Relaxed structures: C2221 BaNb2O6(010) on Fd-3m La2Hf2O7(110)

1 cell of BaNb2O6(010) on 1 of La2Hf2O7(110), with [100] along [1-10]; the film is strained by +4.3% and −2.0% in the plane and −1.2% along its normal. The learned potential PET-MAD placed the film on the substrate, for up to three pairs of terminations. DFT then relaxed up to 6 Å on each side of the interface, with the rest of the substrate held and the rest of the film rigid, and the same atoms of each slab alone.

The interface (12 Ba, 20 Hf, 20 La, 24 Nb and 142 O atoms), relaxed in r2SCAN+rVV10:
218
Lattice="7.5917 0 0 0 10.7363 0 0 0 51.2" pbc="T T F"
O 1.687 8.109 6.744
O 5.905 8.106 6.749
La 3.79 9.571 6.954
Hf 7.59 9.229 7.088
O 1.476 0.012 7.305
O 6.118 0.011 7.303
O 3.797 0.723 8.582
La 1.924 6.697 8.716
La 5.668 6.697 8.715
O 0 2.124 8.836
O 3.796 5.185 8.825
O 3.793 8.301 8.771
Hf 1.805 1.203 8.906
Hf 5.788 1.2 8.906
O 0.001 5.505 8.853
O 0.002 8.545 8.9
O 2.256 2.701 10.271
O 5.335 2.703 10.268
O 1.581 10.7 10.407
O 6.01 10.699 10.41
La 7.59 4.045 10.571
Hf 3.795 4.097 10.596
Hf 0 9.323 10.798
La 3.795 9.255 10.812
O 2.236 5.364 11.093
O 5.355 5.362 11.095
O 1.579 8.074 11.084
O 6.014 8.072 11.081
O 3.796 0 12.617
La 1.898 1.342 12.617
La 5.694 1.342 12.617
O 0 2.684 12.617
O 3.796 3.165 12.617
O 0 5.849 12.617
Hf 1.898 6.71 12.617
Hf 5.694 6.71 12.617
O 3.796 7.572 12.617
O 0 10.256 12.617
O 2.238 5.368 14.175
O 5.354 5.368 14.175
O 1.558 8.052 14.175
O 6.034 8.052 14.175
La 0 4.026 14.515
Hf 3.796 4.026 14.515
Hf 0 9.394 14.515
La 3.796 9.394 14.515
O 1.558 0 14.855
O 6.034 0 14.855
O 2.238 2.684 14.855
O 5.354 2.684 14.855
O 3.796 0.481 16.413
Hf 1.898 1.342 16.413
Hf 5.694 1.342 16.413
O 0 2.203 16.413
O 3.796 4.887 16.413
O 0 5.368 16.413
La 1.898 6.71 16.413
La 5.694 6.71 16.413
O 3.796 8.052 16.413
O 0 8.533 16.413
O 1.558 0 17.971
O 6.034 0 17.971
O 2.238 2.684 17.971
O 5.354 2.684 17.971
La 0 4.026 18.311
Hf 3.796 4.026 18.311
Hf 0 9.394 18.311
La 3.796 9.394 18.311
O 2.238 5.368 18.651
O 5.354 5.368 18.651
O 1.558 8.052 18.651
O 6.034 8.052 18.651
La 1.903 1.38 20.132
O 3.786 0.041 20.174
La 5.687 1.381 20.232
O 0.008 2.703 20.239
O 3.795 3.175 20.244
O -0.001 5.862 20.184
Hf 1.886 6.696 20.214
Hf 5.701 6.695 20.169
O 3.792 7.564 20.191
O 0.009 10.253 20.218
O 5.363 5.354 21.719
O 1.522 8.059 21.739
O 6.016 8.056 21.726
O 2.248 5.357 21.771
La 3.766 9.351 22.047
Hf 7.552 9.36 22.106
Hf 3.826 4.098 22.217
La 0.012 4.004 22.267
O 6.048 0.025 22.441
O 1.538 10.693 22.486
O 2.287 2.721 22.554
O 5.363 2.721 22.554
La 5.664 6.692 23.813
O 3.821 0.437 23.89
Hf 1.886 1.304 23.859
O 3.784 8.146 23.934
Hf 5.744 1.326 24.001
O 0.036 2.103 23.964
O 7.534 5.395 24.021
La 1.909 6.636 24.035
O 7.509 8.525 24.035
O 3.859 4.999 24.072
O 6.327 10.644 25.43
O 1.799 8.314 25.844
La 3.825 9.621 25.771
O 2.058 0.963 25.866
O 5.119 2.028 25.967
O 5.672 7.808 25.968
Hf 7.389 9.044 26.005
O 1.92 5.865 26.339
Ba 3.772 4.117 26.891
Nb 5.74 1.004 27.497
O 7.535 1.496 27.501
Nb 1.859 7.299 27.612
O 7.515 7.372 27.553
O 5.943 9.685 27.631
O 1.111 9.781 27.609
Nb 1.817 0.759 27.823
Ba 0.029 4.235 27.828
O 3.687 8.056 27.796
O 3.74 0.382 27.854
Nb 5.574 7.697 28.015
O 2.133 2.692 28.535
O 5.373 2.73 28.501
O 5.381 5.835 28.509
O 2.251 5.61 28.677
O 1.691 7.879 29.618
O 5.923 0.533 29.691
O 1.683 0.495 29.802
O 5.832 8.09 29.828
O 7.566 2.868 30.215
O 7.558 5.683 30.207
Nb 5.754 2.266 30.422
Nb 1.958 2.426 30.51
Nb 2.008 6.165 30.524
Nb 5.738 5.998 30.588
Ba 3.78 9.766 30.566
O 3.794 2.026 30.77
O 3.819 6.521 30.828
Ba 0.032 9.597 31.117
O 2.127 4.243 31.259
O 5.41 4.268 31.253
O 1.41 1.579 32.191
O 6.13 1.587 32.194
O 1.431 6.944 32.19
O 6.153 6.943 32.189
Ba 7.575 4.262 33.107
O 2.164 9.634 33.167
O 5.4 9.628 33.166
O 3.791 1.166 33.599
O 3.771 7.362 33.596
Ba 3.78 4.26 33.767
Nb 5.737 0.724 33.893
Nb 1.969 0.759 33.865
Nb 1.825 7.8 33.894
Nb 5.594 7.765 33.867
O 7.58 0.3 34.127
O 7.574 8.226 34.127
O 1.639 2.697 34.606
O 5.936 2.689 34.624
O 1.627 5.838 34.622
O 5.923 5.829 34.607
O 2.137 0.476 35.8
O 5.433 0.466 35.811
O 5.424 8.049 35.798
O 2.131 8.058 35.811
O 3.783 2.854 36.295
O 3.778 5.667 36.295
Nb 1.941 2.428 36.523
Nb 5.765 2.4 36.549
Nb 1.798 6.124 36.55
Nb 5.62 6.092 36.525
Ba 7.578 9.631 36.647
O 7.585 1.99 36.823
O 7.566 6.533 36.823
O 1.601 4.265 37.248
O 5.961 4.259 37.252
Ba 3.782 9.629 37.308
O 2.334 1.587 38.237
O 5.206 1.579 38.233
O 2.357 6.943 38.232
O 5.227 6.944 38.232
Ba 3.781 4.264 39.123
O 1.599 9.63 39.203
O 5.967 9.629 39.204
Ba 7.576 4.26 39.604
O 7.564 1.179 39.658
O 7.588 7.336 39.659
Nb 1.815 0.608 39.896
Nb 5.747 7.917 39.898
Nb 5.646 0.996 40.01
Nb 1.915 7.527 40.011
O 3.794 0.35 40.165
O 3.767 8.171 40.167
O 5.496 2.71 40.715
O 2.075 2.861 40.652
O 5.488 5.659 40.654
O 2.068 5.814 40.712
O 1.653 0.462 41.815
O 5.909 8.065 41.814
O 5.902 0.428 41.921
O 1.653 8.096 41.922
Nb 1.981 2.643 42.474
Nb 5.578 5.877 42.476
Ba 3.779 9.63 42.459
O 0.117 2.443 42.844
O 7.44 6.088 42.855
O 3.657 1.913 43.043
Nb 5.723 2.133 43.018
Nb 1.835 6.394 43.019
O 3.904 6.61 43.038
O 5.446 4.136 43.155
O 2.11 4.386 43.15
Ba 7.575 9.63 43.174
O 5.925 1.183 44.477
O 1.643 7.345 44.478

The strained slab of C2221 BaNb2O6(010) alone (12 Ba, 24 Nb and 72 O atoms), relaxed in r2SCAN+rVV10:
108
Lattice="7.5917 0 0 0 10.7363 0 0 0 32" pbc="T T F"
O 5.423 1.95 6.726
O 2.152 6.573 6.728
Ba 3.785 4.262 8.012
O 1.642 9.51 8.081
O 5.927 9.749 8.083
Nb 5.636 1.024 8.195
O 0.104 1.26 8.177
O 7.466 7.262 8.174
Nb 1.933 7.499 8.196
O 3.656 0.704 8.384
O 3.912 7.823 8.391
Nb 1.781 0.517 8.732
Nb 5.788 8.005 8.733
Ba 7.58 4.261 8.755
O 5.444 2.734 9.284
O 2.124 5.787 9.283
O 2.117 2.705 9.391
O 5.453 5.819 9.39
O 5.874 0.446 10.503
O 1.695 8.075 10.5
O 1.685 0.308 10.558
O 5.887 8.213 10.559
O 7.561 2.801 11.034
O 0.009 5.719 11.034
Nb 5.71 2.163 11.201
Nb 1.86 6.358 11.2
Nb 1.947 2.533 11.308
Nb 5.623 5.99 11.308
O 3.79 1.964 11.549
O 3.78 6.559 11.547
Ba 3.785 9.626 11.573
O 2.168 4.257 11.985
O 5.401 4.266 11.983
Ba 7.582 9.628 12.08
O 1.414 1.579 12.981
O 6.133 1.586 12.985
O 1.435 6.943 12.98
O 6.157 6.943 12.98
Ba 7.579 4.261 13.898
O 2.167 9.633 13.958
O 5.404 9.628 13.957
O 3.795 1.166 14.389
O 3.775 7.361 14.387
Ba 3.784 4.26 14.558
Nb 5.741 0.723 14.683
Nb 1.973 0.758 14.656
Nb 1.828 7.8 14.684
Nb 5.598 7.764 14.658
O 7.583 0.299 14.918
O 7.578 8.225 14.917
O 1.643 2.697 15.397
O 5.939 2.688 15.414
O 1.631 5.837 15.412
O 5.926 5.829 15.398
O 2.141 0.476 16.59
O 5.437 0.465 16.601
O 5.428 8.048 16.588
O 2.134 8.057 16.601
O 3.787 2.854 17.085
O 3.781 5.667 17.085
Nb 1.944 2.428 17.313
Nb 5.768 2.4 17.339
Nb 1.801 6.124 17.34
Nb 5.624 6.092 17.316
Ba 7.581 9.631 17.438
O 7.589 1.989 17.614
O 7.57 6.532 17.613
O 1.605 4.264 18.038
O 5.965 4.259 18.042
Ba 3.786 9.629 18.098
O 2.337 1.586 19.027
O 5.209 1.579 19.023
O 2.361 6.943 19.022
O 5.231 6.943 19.023
Ba 3.784 4.263 19.914
O 1.603 9.63 19.993
O 5.97 9.629 19.994
O 7.568 1.178 20.449
Ba 7.58 4.259 20.395
O 0 7.335 20.45
Nb 1.818 0.607 20.686
Nb 5.751 7.916 20.688
Nb 5.65 0.995 20.8
Nb 1.919 7.526 20.801
O 3.798 0.35 20.955
O 3.771 8.171 20.957
O 2.078 2.861 21.442
O 5.492 5.658 21.444
O 5.5 2.709 21.505
O 2.071 5.813 21.502
O 1.656 0.461 22.605
O 5.913 8.064 22.604
O 5.906 0.427 22.712
O 1.657 8.096 22.713
Ba 3.783 9.629 23.249
Nb 1.985 2.643 23.264
Nb 5.582 5.877 23.266
O 0.121 2.442 23.634
O 7.443 6.088 23.645
O 3.66 1.912 23.833
Nb 5.726 2.132 23.808
Nb 1.838 6.394 23.81
O 3.908 6.609 23.828
O 5.45 4.135 23.945
O 2.114 4.385 23.941
Ba 7.579 9.63 23.965
O 5.928 1.183 25.267
O 1.646 7.344 25.268
